Relaxed structures from a DFT study of SiI2 adsorbed on Mo(111)

They can include metastable forms and reference structures, such as a clean host or a free molecule. Learned potentials proposed many of the starting structures, and made any amorphous part.

A slab (I2Mo84Si), relaxed in rev-vdW-DF2 with the first 42 atoms held:
87
Lattice="11.7814 0 0 -5.8907 10.203 0 0 0 25" pbc="T T F"
Mo 9.257 0.486 6
Mo 1.683 1.943 6
Mo 5.891 3.401 6
Mo -1.683 4.859 6
Mo 2.525 6.316 6
Mo 6.732 7.774 6
Mo -0.841 9.231 6
Mo 6.732 0.972 6.909
Mo -0.841 2.429 6.909
Mo 3.366 3.887 6.909
Mo 7.574 5.344 6.909
Mo 0 6.802 6.909
Mo 4.208 8.26 6.909
Mo -3.366 9.717 6.909
Mo 0 0 7.818
Mo 4.208 1.458 7.818
Mo 8.415 2.915 7.818
Mo 0.842 4.373 7.818
Mo 5.049 5.83 7.818
Mo -2.525 7.288 7.818
Mo 1.683 8.745 7.818
Mo 9.257 0.486 8.727
Mo 1.683 1.943 8.727
Mo 5.891 3.401 8.727
Mo -1.683 4.859 8.727
Mo 2.525 6.316 8.727
Mo 6.732 7.774 8.727
Mo -0.841 9.231 8.727
Mo 6.732 0.972 9.636
Mo -0.841 2.429 9.636
Mo 3.366 3.887 9.636
Mo 7.574 5.344 9.636
Mo 0 6.802 9.636
Mo 4.208 8.26 9.636
Mo -3.366 9.717 9.636
Mo 0 0 10.545
Mo 4.208 1.458 10.545
Mo 8.415 2.915 10.545
Mo 0.842 4.373 10.545
Mo 5.049 5.83 10.545
Mo -2.525 7.288 10.545
Mo 1.683 8.745 10.545
Mo 9.265 0.483 11.456
Mo 1.681 1.945 11.468
Mo 5.884 3.404 11.466
Mo -1.679 4.864 11.469
Mo 2.527 6.312 11.468
Mo 6.734 7.774 11.475
Mo -0.848 9.231 11.469
Mo 6.734 0.969 12.321
Mo -0.848 2.429 12.395
Mo 3.361 3.877 12.398
Mo 7.575 5.333 12.405
Mo 0.004 6.805 12.408
Mo 4.203 8.252 12.4
Mo -3.367 9.72 12.402
Mo 8.402 2.9 13.244
Mo 1.68 8.758 13.25
Mo 4.218 1.454 13.294
Mo 0.834 4.374 13.298
Mo 5.048 5.83 13.301
Mo -2.531 7.287 13.302
Mo 5.889 10.2 13.297
Mo 9.26 0.481 14.222
Mo 5.882 3.391 14.239
Mo -0.842 9.233 14.242
Mo 1.678 1.943 14.281
Mo -1.708 4.836 14.268
Mo 2.513 6.329 14.272
Mo 6.729 7.772 14.294
Mo 6.764 0.958 14.985
Mo -0.891 2.43 15.027
Mo 3.365 3.883 15.026
Mo 7.577 5.297 15.034
Mo 0.007 6.819 15.032
Mo 4.167 8.265 15.033
Mo -3.355 9.726 15.038
Mo -0.003 0.005 15.738
Mo 0.827 4.359 15.739
Mo 5.044 5.827 15.742
Mo -2.533 7.277 15.743
Mo 4.096 1.476 15.838
Mo 1.679 8.772 15.847
Mo 8.39 2.884 15.857
Si 6.112 0.927 17.34
I 7.782 2.745 18.588
I 0.974 8.794 18.552
